Relaxed point defects in TiN4O12 (P21/c)

Each is one defect in a periodic cell, named by the atoms that it adds and removes. Nearby atoms may have rearranged, and its site needn't be the most stable one. Unless it was free, the lattice is the bulk crystal's, which may come from another functional.

Nb in place of one Ti atom (N32NbO96Ti7, atomic moments summing to 0.9 μB), loosely relaxed in HSE06:
136
Lattice="-5.7392 0 8.2086 -9.4718 0 -8.2871 0 -13.2315 0" pbc="T T T"
O -9.689 -3.141 -6.955
O -7.913 -7.718 -6.901
O -10.179 -11.474 -6.469
O -8.156 -0.204 -6.227
N -10.991 -5.945 -6.052
O -11.438 -12.816 -5.411
N -7.539 -0.858 -5.449
O -6.694 -3.762 -5.182
O -10.972 -6.709 -5.145
O -9.438 -9.409 -5.043
O -8.277 -5.22 -4.781
O -6.582 -9.555 -4.709
N -5.497 -10.035 -4.641
O -11.963 -2.391 -4.581
Nb -10.777 -10.953 -4.502
N -7.577 -4.326 -4.427
O -8.063 -1.414 -4.405
N -9.442 -8.82 -3.892
O -8.925 -11.872 -3.805
Ti -6.29 -2.28 -3.819
O -5.121 -10.86 -3.743
N -11.598 -3.22 -3.683
O -8.723 -7.916 -3.605
O -10.515 -3.706 -3.61
O -7.61 -3.779 -3.275
O -6.104 -6.511 -3.177
O -10.299 -9.346 -3.101
O -5.631 -0.504 -3.022
O -12.556 -3.474 -2.856
N -9.49 -12.416 -2.791
O -10.754 -12.166 -2.755
O -3.174 -12.127 -2.75
O -4.937 -3.479 -2.822
O -13.04 -8.384 -2.318
O -5.449 -8.391 -2.277
N -6.088 -7.279 -2.274
O -11.019 -6.393 -2.157
O -3.422 -6.393 -2.109
O -8.923 -13.072 -1.976
N -13.847 -0.667 -1.953
O -6.875 -1.791 -1.898
N -6.236 -0.679 -1.898
O -7.387 -10.093 -1.37
N -10.408 -5.751 -1.365
O -9.161 -5.504 -1.434
N -2.807 -5.749 -1.321
O -14.312 -7.112 -1.204
O -6.703 -7.113 -1.155
O -9.569 -2.849 -1.074
O -6.21 -13.151 -0.988
O -13.818 -13.135 -1.046
O -12.322 -10.383 -0.954
O -1.962 -2.848 -1.037
O -4.723 -10.389 -0.91
O -11.152 -1.392 -0.666
O -9.425 -10.34 -0.609
O -1.818 -10.314 -0.595
O -3.54 -1.385 -0.63
N -8.345 -9.844 -0.542
N -0.736 -9.828 -0.518
O -14.834 -4.222 -0.473
Ti -13.643 -8.885 -0.406
Ti -6.044 -8.893 -0.363
O -7.229 -4.229 -0.431
O -10.938 -5.204 -0.32
O -3.333 -5.2 -0.274
N -10.454 -2.289 -0.318
N -2.844 -2.284 -0.281
N -12.368 -10.943 0.192
N -4.759 -10.944 0.238
O -11.872 -8.024 0.197
O -4.277 -8.024 0.235
Ti -9.17 -4.34 0.282
Ti -1.561 -4.335 0.322
O -7.983 -9.009 0.353
O -0.372 -9.004 0.388
N -14.47 -3.39 0.425
O -11.678 -11.848 0.539
N -6.863 -3.4 0.468
O -13.39 -2.898 0.494
O -5.78 -2.915 0.542
O -4.064 -11.844 0.586
O -10.49 -2.844 0.83
O -1.32 -0.107 0.849
O -13.251 -10.381 0.948
O -2.881 -2.837 0.868
O -8.979 -0.105 0.93
O -5.641 -10.382 0.996
O -8.51 -6.117 1.079
O -0.904 -6.113 1.117
N -12.404 -7.477 1.241
N -4.805 -7.479 1.282
O -7.824 -3.147 1.292
O -6.052 -7.726 1.353
N -8.962 -12.57 1.834
N -1.339 -12.605 1.784
O -8.322 -11.458 1.83
O -11.793 -6.837 2.035
O -6.289 -0.219 1.993
O -4.193 -6.837 2.074
N -9.127 -5.949 2.197
O -9.769 -4.84 2.194
O -2.161 -4.835 2.235
O -10.282 -9.779 2.736
O -12.033 -1.106 2.677
O -4.43 -1.114 2.705
O -2.797 -9.729 2.763
N -5.676 -0.866 2.78
O -9.578 -12.738 2.952
O -9.107 -6.712 3.104
O -4.828 -3.771 3.07
O -7.626 -9.443 3.19
O -6.407 -5.232 3.479
N -3.716 -10.006 3.614
O -4.813 -9.542 3.595
Ti -8.923 -10.959 3.743
O -10.091 -2.388 3.666
N -5.712 -4.332 3.827
O -6.202 -1.416 3.826
O -7.146 -11.813 4.33
N -7.665 -8.891 4.339
Ti -4.43 -2.278 4.423
O -3.307 -10.845 4.504
O -8.637 -3.707 4.624
N -9.72 -3.221 4.558
O -6.98 -7.984 4.688
O -5.751 -3.774 4.973
O -8.538 -9.467 5.097
O -4.246 -6.518 5.057
O -3.763 -0.501 5.213
N -7.666 -12.368 5.376
N -4.22 -7.28 5.966
O -7.045 -13.016 6.156
O -5.023 -1.774 6.337
O -7.299 -5.502 6.815
O -5.515 -10.074 6.864

Ta in place of one Ti atom (N32O96TaTi7, charge +1), loosely relaxed in r2SCAN+rVV10:
136
Lattice="-5.7392 0 8.2086 -9.4718 0 -8.2871 0 -13.2315 0" pbc="T T T"
O -7.902 -7.716 -6.897
O -9.716 -3.117 -6.949
O -10.192 -11.454 -6.449
O -8.199 -0.16 -6.214
N -10.98 -5.975 -6.026
N -7.564 -0.827 -5.437
O -11.428 -12.788 -5.315
O -6.729 -3.74 -5.198
O -9.43 -9.461 -5.081
O -10.954 -6.756 -5.116
O -8.309 -5.231 -4.788
O -6.581 -9.507 -4.716
N -5.49 -10.009 -4.647
O -11.96 -2.388 -4.574
Ta -10.78 -10.956 -4.499
N -7.613 -4.322 -4.429
O -8.086 -1.368 -4.366
O -8.977 -11.816 -3.856
N -9.459 -8.847 -3.924
Ti -6.295 -2.283 -3.81
O -5.129 -10.849 -3.741
N -11.604 -3.242 -3.673
O -8.774 -7.937 -3.606
O -10.519 -3.748 -3.604
O -7.645 -3.777 -3.262
O -6.118 -6.498 -3.22
O -10.36 -9.42 -3.141
O -5.614 -0.495 -3.029
N -9.516 -12.397 -2.79
O -10.797 -12.146 -2.758
O -12.58 -3.495 -2.843
O -4.958 -3.49 -2.807
O -3.172 -12.149 -2.746
O -13.044 -8.378 -2.373
O -5.424 -8.388 -2.315
N -6.084 -7.273 -2.311
O -11.042 -6.435 -2.148
O -3.444 -6.418 -2.116
O -8.92 -13.041 -1.998
O -6.888 -1.771 -1.875
N -13.857 -0.654 -1.922
N -6.227 -0.656 -1.89
O -7.374 -10.084 -1.413
N -10.424 -5.776 -1.355
O -9.164 -5.536 -1.431
N -2.819 -5.775 -1.32
O -14.296 -7.085 -1.215
O -6.711 -7.11 -1.176
O -9.579 -2.861 -1.074
O -13.828 -13.105 -1.014
O -6.197 -13.105 -0.985
O -12.286 -10.373 -0.987
O -1.988 -2.876 -1.049
O -4.681 -10.399 -0.917
O -11.179 -1.389 -0.677
O -9.425 -10.363 -0.642
O -1.804 -10.371 -0.598
N -8.339 -9.852 -0.56
O -3.572 -1.389 -0.637
N -0.725 -9.848 -0.537
O -14.826 -4.227 -0.468
Ti -13.625 -8.866 -0.43
Ti -6.025 -8.879 -0.384
O -7.224 -4.223 -0.427
O -10.961 -5.214 -0.305
O -3.348 -5.221 -0.258
N -10.482 -2.299 -0.314
N -2.879 -2.303 -0.283
N -12.341 -10.943 0.171
O -11.847 -8.028 0.179
O -4.244 -8.025 0.215
N -4.704 -10.923 0.256
Ti -9.174 -4.353 0.302
Ti -1.569 -4.357 0.331
O -7.981 -9.027 0.356
O -0.366 -9.022 0.388
N -14.475 -3.368 0.427
O -11.642 -11.849 0.526
N -6.869 -3.375 0.478
O -5.788 -2.862 0.55
O -13.397 -2.849 0.496
O -3.981 -11.806 0.636
O -10.533 -2.855 0.845
O -13.251 -10.386 0.925
O -2.917 -2.853 0.883
O -9.003 -0.116 0.888
O -1.37 -0.13 0.905
O -5.601 -10.352 1.017
O -8.5 -6.139 1.087
O -0.891 -6.147 1.128
N -12.378 -7.475 1.243
O -6.039 -7.701 1.345
N -4.777 -7.468 1.276
O -7.845 -3.132 1.315
N -8.97 -12.576 1.801
N -1.35 -12.611 1.813
O -8.316 -11.457 1.795
O -11.756 -6.838 2.042
O -6.31 -0.19 1.99
O -4.149 -6.839 2.081
N -9.116 -5.972 2.225
O -9.774 -4.856 2.234
O -2.158 -4.859 2.276
O -10.265 -9.756 2.721
O -12.056 -1.091 2.658
O -4.427 -1.079 2.712
O -2.68 -9.723 2.778
N -5.691 -0.841 2.784
O -9.585 -12.749 2.937
O -9.081 -6.747 3.135
O -4.841 -3.755 3.059
O -7.568 -9.462 3.19
O -6.436 -5.234 3.454
N -3.672 -9.986 3.615
O -4.751 -9.507 3.557
Ti -8.911 -10.969 3.73
O -10.094 -2.401 3.652
N -5.742 -4.327 3.817
O -6.223 -1.403 3.838
O -7.121 -11.819 4.329
N -7.618 -8.912 4.356
Ti -4.444 -2.277 4.431
O -3.274 -10.852 4.515
O -8.643 -3.75 4.625
N -9.726 -3.243 4.557
O -6.907 -8.018 4.725
O -4.258 -6.481 5.019
O -5.791 -3.771 4.979
O -8.525 -9.477 5.106
O -3.763 -0.484 5.231
N -7.649 -12.378 5.389
N -4.223 -7.252 5.93
O -7.018 -13.012 6.188
O -5.04 -1.767 6.371
O -5.502 -10.062 6.818
O -7.297 -5.535 6.812

Ta in place of one Ti atom (N32O96TaTi7, charge -1), loosely relaxed in r2SCAN+rVV10:
136
Lattice="-5.7392 0 8.2086 -9.4718 0 -8.2871 0 -13.2315 0" pbc="T T T"
O -7.903 -7.702 -6.895
O -9.702 -3.126 -6.93
O -10.192 -11.462 -6.451
O -8.201 -0.194 -6.236
N -10.981 -5.966 -6.016
N -7.57 -0.844 -5.445
O -11.464 -12.763 -5.326
O -6.712 -3.754 -5.193
O -9.413 -9.433 -5.079
O -10.953 -6.742 -5.102
O -8.32 -5.219 -4.799
O -6.585 -9.505 -4.711
N -5.493 -10.003 -4.645
O -11.956 -2.39 -4.574
Ta -10.763 -10.933 -4.504
N -7.609 -4.322 -4.434
O -8.094 -1.397 -4.383
O -8.952 -11.84 -3.871
N -9.411 -8.822 -3.917
Ti -6.298 -2.275 -3.805
O -5.126 -10.844 -3.74
N -11.594 -3.239 -3.672
O -8.694 -7.91 -3.621
O -10.506 -3.745 -3.608
O -7.643 -3.779 -3.264
O -6.112 -6.481 -3.219
O -10.292 -9.379 -3.124
O -5.622 -0.483 -3.011
N -9.483 -12.391 -2.806
O -10.761 -12.114 -2.754
O -12.563 -3.491 -2.835
O -4.948 -3.491 -2.798
O -3.16 -12.144 -2.743
O -13.04 -8.37 -2.357
O -5.439 -8.382 -2.32
N -6.093 -7.263 -2.311
O -11.048 -6.415 -2.156
O -3.456 -6.407 -2.111
O -8.887 -13.045 -1.999
O -6.878 -1.779 -1.863
N -6.229 -0.658 -1.874
N -13.845 -0.649 -1.914
O -7.387 -10.095 -1.404
N -10.429 -5.766 -1.357
O -9.167 -5.528 -1.428
N -2.832 -5.763 -1.313
O -14.319 -7.088 -1.218
O -6.717 -7.098 -1.18
O -9.58 -2.851 -1.077
O -13.815 -13.106 -1
O -6.198 -13.115 -0.96
O -12.289 -10.378 -0.967
O -1.982 -2.856 -1.04
O -4.688 -10.393 -0.922
O -11.187 -1.387 -0.679
O -9.433 -10.372 -0.617
O -1.82 -10.376 -0.583
N -8.348 -9.857 -0.555
O -3.575 -1.38 -0.631
N -0.738 -9.857 -0.522
O -14.83 -4.218 -0.465
Ti -13.636 -8.874 -0.422
Ti -6.032 -8.881 -0.383
O -7.219 -4.22 -0.425
O -10.966 -5.209 -0.304
O -3.363 -5.211 -0.254
N -10.481 -2.29 -0.318
N -2.875 -2.289 -0.276
N -12.337 -10.94 0.194
N -4.724 -10.936 0.247
O -11.847 -8.019 0.187
O -4.239 -8.025 0.22
Ti -9.175 -4.347 0.304
Ti -1.573 -4.348 0.342
O -7.986 -9.017 0.353
O -0.38 -9.016 0.389
N -14.473 -3.37 0.439
O -11.634 -11.848 0.549
N -6.861 -3.375 0.482
O -13.388 -2.858 0.504
O -4.011 -11.833 0.612
O -5.776 -2.866 0.551
O -10.525 -2.843 0.846
O -2.917 -2.843 0.888
O -8.998 -0.127 0.895
O -1.396 -0.137 0.896
O -13.238 -10.381 0.952
O -5.621 -10.371 1.007
O -8.498 -6.137 1.098
O -0.893 -6.137 1.139
N -12.38 -7.466 1.244
O -6.035 -7.7 1.346
N -4.772 -7.47 1.276
O -7.831 -3.13 1.321
N -8.969 -12.581 1.807
N -1.38 -12.605 1.817
O -8.319 -11.461 1.794
O -11.757 -6.825 2.046
O -6.326 -0.204 1.989
O -4.147 -6.834 2.081
N -9.116 -5.967 2.231
O -9.772 -4.849 2.238
O -2.164 -4.849 2.28
O -10.269 -9.748 2.723
O -12.051 -1.085 2.673
O -4.439 -1.084 2.713
O -2.704 -9.715 2.766
N -5.702 -0.849 2.787
O -9.582 -12.752 2.942
O -9.088 -6.742 3.144
O -4.841 -3.76 3.061
O -7.581 -9.443 3.186
O -6.444 -5.231 3.458
N -3.677 -9.961 3.61
O -4.774 -9.48 3.564
Ti -8.91 -10.959 3.734
O -10.089 -2.395 3.665
N -5.74 -4.327 3.819
O -6.232 -1.406 3.844
O -7.112 -11.821 4.325
N -7.615 -8.897 4.354
Ti -4.439 -2.27 4.441
O -3.257 -10.803 4.527
O -8.634 -3.744 4.629
N -9.722 -3.241 4.568
O -6.911 -7.991 4.712
O -4.255 -6.478 5.025
O -5.783 -3.775 4.984
O -8.501 -9.471 5.12
O -3.759 -0.477 5.239
N -7.638 -12.378 5.384
N -4.228 -7.253 5.938
O -7.008 -13.021 6.179
O -5.027 -1.767 6.38
O -5.513 -10.089 6.84
O -7.31 -5.525 6.82

Ta in place of one Ti atom (N32O96TaTi7, atomic moments summing to 0.8 μB), loosely relaxed in r2SCAN+rVV10:
136
Lattice="-5.7392 0 8.2086 -9.4718 0 -8.2871 0 -13.2315 0" pbc="T T T"
O -7.908 -7.707 -6.901
O -9.708 -3.129 -6.938
O -10.189 -11.463 -6.463
O -8.185 -0.186 -6.233
N -10.984 -5.965 -6.023
O -11.45 -12.793 -5.361
N -7.557 -0.842 -5.448
O -6.708 -3.748 -5.194
O -9.426 -9.432 -5.053
O -10.955 -6.74 -5.112
O -8.311 -5.218 -4.799
O -6.583 -9.509 -4.708
N -5.494 -10.011 -4.644
O -11.961 -2.392 -4.582
Ta -10.767 -10.959 -4.503
N -7.605 -4.32 -4.434
O -8.081 -1.401 -4.386
O -8.94 -11.854 -3.862
N -9.44 -8.832 -3.886
Ti -6.297 -2.273 -3.812
O -5.126 -10.854 -3.74
N -11.602 -3.24 -3.679
O -8.733 -7.918 -3.573
O -10.517 -3.746 -3.609
O -7.64 -3.776 -3.266
O -6.119 -6.492 -3.215
O -10.324 -9.394 -3.105
O -5.622 -0.491 -3.023
N -9.484 -12.411 -2.81
O -10.765 -12.152 -2.764
O -12.575 -3.49 -2.843
O -4.956 -3.491 -2.805
O -3.171 -12.148 -2.748
O -13.035 -8.376 -2.357
O -5.435 -8.388 -2.315
N -6.091 -7.27 -2.307
O -11.051 -6.411 -2.153
O -3.452 -6.408 -2.113
O -8.888 -13.062 -2.001
O -6.878 -1.786 -1.871
N -13.849 -0.657 -1.925
N -6.229 -0.664 -1.882
O -7.37 -10.094 -1.401
N -10.428 -5.765 -1.358
O -9.167 -5.527 -1.43
N -2.826 -5.765 -1.317
O -14.314 -7.097 -1.214
O -6.712 -7.106 -1.172
O -9.577 -2.864 -1.074
O -13.815 -13.114 -1.014
O -6.196 -13.121 -0.971
O -12.286 -10.376 -0.974
O -1.977 -2.865 -1.042
O -4.686 -10.388 -0.926
O -11.181 -1.395 -0.677
O -9.421 -10.371 -0.625
O -1.81 -10.366 -0.598
N -8.338 -9.858 -0.556
O -3.571 -1.388 -0.64
N -0.729 -9.852 -0.527
O -14.83 -4.223 -0.471
Ti -13.634 -8.877 -0.426
Ti -6.03 -8.885 -0.381
O -7.224 -4.227 -0.428
O -10.96 -5.208 -0.299
O -3.355 -5.21 -0.256
N -10.478 -2.298 -0.315
N -2.872 -2.294 -0.28
N -12.335 -10.936 0.187
N -4.724 -10.934 0.24
O -11.851 -8.024 0.178
O -4.246 -8.027 0.215
Ti -9.176 -4.351 0.3
Ti -1.57 -4.349 0.337
O -7.98 -9.017 0.352
O -0.371 -9.014 0.387
N -14.474 -3.373 0.432
O -11.636 -11.842 0.547
N -6.867 -3.381 0.477
O -13.393 -2.858 0.499
O -5.785 -2.87 0.547
O -4.016 -11.831 0.606
O -10.522 -2.852 0.848
O -13.238 -10.371 0.944
O -2.915 -2.845 0.884
O -8.993 -0.127 0.9
O -1.356 -0.14 0.863
O -5.626 -10.367 0.998
O -8.503 -6.136 1.088
O -0.896 -6.134 1.129
N -12.385 -7.471 1.238
O -6.041 -7.706 1.346
N -4.778 -7.472 1.276
O -7.841 -3.135 1.315
N -8.968 -12.581 1.808
N -1.359 -12.615 1.791
O -8.323 -11.458 1.796
O -11.761 -6.831 2.038
O -6.316 -0.199 1.989
O -4.153 -6.835 2.077
N -9.119 -5.967 2.224
O -9.773 -4.849 2.232
O -2.165 -4.847 2.272
O -10.268 -9.759 2.722
O -12.039 -1.09 2.67
O -4.432 -1.089 2.705
O -2.73 -9.725 2.763
N -5.693 -0.848 2.782
O -9.581 -12.752 2.945
O -9.088 -6.741 3.135
O -4.84 -3.754 3.056
O -7.594 -9.449 3.182
O -6.441 -5.227 3.45
N -3.698 -9.979 3.608
O -4.794 -9.494 3.57
Ti -8.916 -10.964 3.733
O -10.09 -2.395 3.66
N -5.74 -4.324 3.814
O -6.225 -1.408 3.839
O -7.126 -11.818 4.317
N -7.631 -8.903 4.35
Ti -4.441 -2.27 4.434
O -3.274 -10.832 4.512
O -8.641 -3.747 4.627
N -9.726 -3.241 4.562
O -6.932 -7.998 4.713
O -4.26 -6.487 5.027
O -5.785 -3.772 4.978
O -8.522 -9.483 5.112
O -3.763 -0.487 5.224
N -7.649 -12.38 5.377
N -4.225 -7.261 5.937
O -7.017 -13.024 6.168
O -5.033 -1.773 6.369
O -5.497 -10.083 6.838
O -7.304 -5.527 6.815

Ta in place of one Ti atom (N32O96TaTi7, charge +1), loosely relaxed in HSE06:
136
Lattice="-5.7392 0 8.2086 -9.4718 0 -8.2871 0 -13.2315 0" pbc="T T T"
O -9.702 -3.121 -6.976
O -7.91 -7.731 -6.893
O -10.194 -11.45 -6.422
O -8.167 -0.172 -6.208
N -10.985 -5.961 -6.054
N -7.546 -0.841 -5.44
O -11.424 -12.778 -5.306
O -6.722 -3.753 -5.193
O -9.464 -9.457 -5.07
O -10.969 -6.731 -5.148
O -8.277 -5.234 -4.767
O -6.585 -9.55 -4.712
N -5.495 -10.03 -4.642
O -11.965 -2.386 -4.57
Ta -10.789 -10.959 -4.491
N -7.586 -4.327 -4.424
O -8.064 -1.377 -4.384
N -9.488 -8.846 -3.928
O -8.993 -11.813 -3.841
Ti -6.286 -2.291 -3.822
O -5.126 -10.856 -3.744
N -11.604 -3.227 -3.678
O -8.807 -7.942 -3.622
O -10.521 -3.714 -3.605
O -7.612 -3.779 -3.273
O -6.103 -6.528 -3.19
O -10.371 -9.41 -3.146
O -5.616 -0.508 -3.037
O -12.568 -3.487 -2.862
N -9.533 -12.381 -2.793
O -10.801 -12.13 -2.757
O -4.942 -3.48 -2.828
O -3.177 -12.131 -2.748
O -13.048 -8.38 -2.335
O -5.429 -8.395 -2.276
N -6.078 -7.288 -2.282
O -11.007 -6.423 -2.15
O -3.41 -6.405 -2.118
O -8.95 -13.023 -2.005
O -6.883 -1.774 -1.908
N -13.861 -0.67 -1.948
N -6.229 -0.671 -1.916
O -7.387 -10.075 -1.387
N -10.402 -5.764 -1.363
O -9.156 -5.517 -1.436
N -2.798 -5.762 -1.327
O -14.289 -7.095 -1.202
O -6.704 -7.124 -1.166
O -1.977 -2.864 -1.051
O -9.564 -2.847 -1.075
O -13.842 -13.136 -1.041
O -6.206 -13.133 -1.012
O -12.319 -10.374 -0.965
O -4.71 -10.404 -0.895
O -11.139 -1.384 -0.668
O -9.425 -10.323 -0.634
O -1.805 -10.331 -0.592
O -3.533 -1.383 -0.628
N -8.34 -9.835 -0.549
N -0.729 -9.826 -0.527
O -14.83 -4.23 -0.47
Ti -13.636 -8.872 -0.412
Ti -6.032 -8.887 -0.364
O -7.226 -4.228 -0.427
O -10.938 -5.211 -0.327
O -3.324 -5.218 -0.277
N -10.451 -2.291 -0.318
N -2.849 -2.296 -0.287
N -12.374 -10.949 0.175
O -11.873 -8.027 0.2
O -4.266 -8.024 0.236
N -4.73 -10.929 0.265
Ti -9.165 -4.346 0.286
Ti -1.56 -4.347 0.315
O -7.976 -9.022 0.359
O -0.365 -9.013 0.389
N -14.475 -3.381 0.415
O -11.683 -11.854 0.516
N -6.866 -3.392 0.468
O -13.399 -2.881 0.484
O -5.787 -2.898 0.542
O -4.013 -11.809 0.632
O -10.501 -2.851 0.825
O -13.268 -10.399 0.926
O -2.885 -2.847 0.863
O -8.988 -0.091 0.913
O -1.355 -0.102 0.938
O -5.608 -10.364 1.024
O -8.505 -6.126 1.076
O -0.896 -6.134 1.118
N -12.4 -7.482 1.25
O -6.045 -7.716 1.349
N -4.797 -7.476 1.282
O -7.83 -3.142 1.291
N -8.965 -12.564 1.825
N -1.345 -12.594 1.845
O -8.32 -11.455 1.827
O -11.791 -6.843 2.043
O -6.273 -0.204 1.991
O -4.183 -6.845 2.081
N -9.121 -5.957 2.196
O -9.769 -4.851 2.196
O -2.152 -4.853 2.241
O -10.284 -9.772 2.737
O -12.051 -1.109 2.658
O -4.419 -1.101 2.712
O -2.704 -9.735 2.802
N -5.669 -0.857 2.78
O -9.581 -12.737 2.942
O -9.097 -6.72 3.103
O -4.83 -3.77 3.065
O -7.601 -9.458 3.199
O -6.401 -5.241 3.471
N -3.677 -10.007 3.629
O -4.755 -9.547 3.573
Ti -8.92 -10.96 3.741
O -10.098 -2.397 3.654
N -5.714 -4.335 3.82
O -6.201 -1.411 3.819
O -7.142 -11.815 4.343
N -7.648 -8.904 4.348
Ti -4.437 -2.286 4.419
O -3.274 -10.859 4.518
N -9.723 -3.227 4.549
O -8.642 -3.713 4.618
O -6.945 -8.011 4.702
O -5.76 -3.775 4.966
O -8.538 -9.462 5.098
O -4.242 -6.504 5.053
O -3.764 -0.498 5.225
N -7.668 -12.366 5.389
N -4.216 -7.263 5.961
O -7.052 -13.003 6.182
O -5.037 -1.773 6.337
O -5.518 -10.047 6.841
O -7.29 -5.516 6.809

Ta in place of one Ti atom (N32O96TaTi7, atomic moments summing to 0.8 μB), loosely relaxed in HSE06:
136
Lattice="-5.7392 0 8.2086 -9.4718 0 -8.2871 0 -13.2315 0" pbc="T T T"
O -9.687 -3.14 -6.959
O -7.913 -7.722 -6.895
O -10.187 -11.462 -6.442
O -8.156 -0.202 -6.231
N -10.99 -5.947 -6.053
N -7.54 -0.857 -5.453
O -11.449 -12.782 -5.377
O -6.697 -3.764 -5.184
O -10.971 -6.711 -5.146
O -9.452 -9.427 -5.039
O -8.277 -5.224 -4.779
O -6.582 -9.554 -4.706
N -5.496 -10.034 -4.639
O -11.963 -2.388 -4.581
Ta -10.783 -10.952 -4.498
N -7.578 -4.328 -4.427
O -8.063 -1.411 -4.408
N -9.457 -8.835 -3.889
O -8.947 -11.861 -3.831
Ti -6.291 -2.28 -3.824
O -5.122 -10.859 -3.741
N -11.597 -3.219 -3.684
O -8.748 -7.927 -3.589
O -10.514 -3.704 -3.612
O -7.611 -3.779 -3.276
O -6.106 -6.518 -3.181
O -10.317 -9.381 -3.109
O -5.631 -0.503 -3.026
O -12.557 -3.475 -2.859
N -9.493 -12.406 -2.802
O -10.758 -12.148 -2.764
O -4.939 -3.478 -2.824
O -3.173 -12.125 -2.75
O -13.041 -8.384 -2.315
O -5.445 -8.395 -2.278
N -6.088 -7.284 -2.276
O -11.02 -6.397 -2.155
O -3.42 -6.395 -2.111
O -8.915 -13.059 -1.992
N -13.85 -0.667 -1.951
O -6.879 -1.789 -1.903
N -6.237 -0.679 -1.903
O -7.389 -10.091 -1.373
N -10.408 -5.753 -1.365
O -9.161 -5.506 -1.436
N -2.806 -5.752 -1.322
O -14.311 -7.114 -1.201
O -6.704 -7.117 -1.158
O -9.567 -2.849 -1.075
O -13.823 -13.137 -1.043
O -6.21 -13.15 -0.994
O -12.322 -10.383 -0.952
O -1.962 -2.85 -1.038
O -4.721 -10.39 -0.91
O -11.146 -1.388 -0.667
O -9.426 -10.334 -0.61
O -1.817 -10.324 -0.591
O -3.536 -1.384 -0.63
N -8.346 -9.841 -0.542
N -0.737 -9.835 -0.516
O -14.832 -4.223 -0.474
Ti -13.643 -8.886 -0.405
Ti -6.042 -8.893 -0.364
O -7.228 -4.231 -0.433
O -10.938 -5.205 -0.32
O -3.333 -5.204 -0.276
N -10.451 -2.288 -0.318
N -2.843 -2.285 -0.281
N -12.367 -10.945 0.193
N -4.757 -10.945 0.239
O -11.872 -8.025 0.2
O -4.274 -8.029 0.237
Ti -9.169 -4.341 0.28
Ti -1.56 -4.338 0.321
O -7.982 -9.011 0.355
O -0.373 -9.011 0.389
N -14.468 -3.39 0.422
O -11.676 -11.849 0.54
N -6.863 -3.4 0.465
O -13.388 -2.897 0.491
O -5.78 -2.912 0.537
O -4.06 -11.843 0.589
O -10.489 -2.844 0.829
O -13.251 -10.384 0.948
O -2.881 -2.839 0.868
O -8.98 -0.102 0.929
O -1.339 -0.108 0.881
O -5.641 -10.383 0.995
O -8.509 -6.12 1.076
O -0.903 -6.117 1.115
N -12.404 -7.478 1.245
N -4.803 -7.481 1.283
O -7.823 -3.145 1.29
O -6.05 -7.726 1.352
N -8.962 -12.567 1.833
N -1.349 -12.595 1.808
O -8.323 -11.455 1.83
O -11.793 -6.837 2.038
O -6.287 -0.215 1.992
O -4.19 -6.84 2.075
N -9.125 -5.95 2.194
O -9.768 -4.84 2.194
O -2.16 -4.837 2.234
O -10.283 -9.775 2.737
O -12.034 -1.107 2.672
O -4.428 -1.11 2.705
O -2.766 -9.73 2.771
N -5.675 -0.862 2.779
O -9.578 -12.736 2.952
O -9.106 -6.713 3.101
O -4.828 -3.769 3.066
O -7.622 -9.445 3.189
O -6.404 -5.232 3.474
N -3.701 -9.996 3.614
O -4.798 -9.53 3.581
Ti -8.922 -10.957 3.744
O -10.093 -2.389 3.662
N -5.711 -4.331 3.823
O -6.203 -1.413 3.823
O -7.146 -11.812 4.331
N -7.658 -8.894 4.339
Ti -4.43 -2.277 4.422
O -3.285 -10.833 4.507
O -8.639 -3.706 4.623
N -9.722 -3.221 4.556
O -6.971 -7.988 4.687
O -5.751 -3.775 4.97
O -8.531 -9.468 5.099
O -4.246 -6.517 5.06
O -3.765 -0.499 5.215
N -7.665 -12.367 5.378
N -4.22 -7.279 5.968
O -7.045 -13.014 6.16
O -5.025 -1.774 6.335
O -7.298 -5.506 6.812
O -5.516 -10.077 6.865
